Relaxed structures: Fr2BaSrF6

In Fr2BaSrF6, a fraction x of the Fr atoms was replaced by Cs. Every composition used one cell of 10 atoms with 2 of these sites, and the atoms and the lattice relaxed.

Fr2BaSrF6 (Fm-3m), relaxed in MS1 (VASP):
{"group": "Fm-3m", "cell": {"a": 9.925}, "sites": [["Ba", "4b", 0, 0, 0.5], ["F", "24e", 0, 0, 0.2429], ["Fr", "8c", 0.25, 0.25, 0.25], ["Sr", "4a", 0, 0, 0]]}

FrCsBaSrF6 (F-43m), relaxed in PBEsol (our DFT code):
{"group": "F-43m", "cell": {"a": 9.769}, "sites": [["Ba", "4d", 0.25, 0.25, 0.75], ["Cs", "4a", 0, 0, 0], ["F", "24g", 0.0074, 0.25, 0.25], ["Fr", "4b", 0, 0, 0.5], ["Sr", "4c", 0.25, 0.25, 0.25]]}

FrCsBaSrF6 (F-43m), relaxed in MS1 (VASP):
{"group": "F-43m", "cell": {"a": 9.911}, "sites": [["Ba", "4d", 0.25, 0.25, 0.75], ["Cs", "4a", 0, 0, 0], ["F", "24g", 0.0071, 0.25, 0.25], ["Fr", "4b", 0, 0, 0.5], ["Sr", "4c", 0.25, 0.25, 0.25]]}

Cs2BaSrF6 (Fm-3m), relaxed in PBEsol (our DFT code):
{"group": "Fm-3m", "cell": {"a": 9.755}, "sites": [["Ba", "4b", 0, 0, 0.5], ["Cs", "8c", 0.25, 0.25, 0.25], ["F", "24e", 0, 0, 0.2426], ["Sr", "4a", 0, 0, 0]]}

Cs2BaSrF6 (Fm-3m), relaxed in MS1 (VASP):
{"group": "Fm-3m", "cell": {"a": 9.896}, "sites": [["Ba", "4a", 0, 0, 0], ["Cs", "8c", 0.25, 0.25, 0.25], ["F", "24e", 0, 0, 0.257], ["Sr", "4b", 0, 0, 0.5]]}
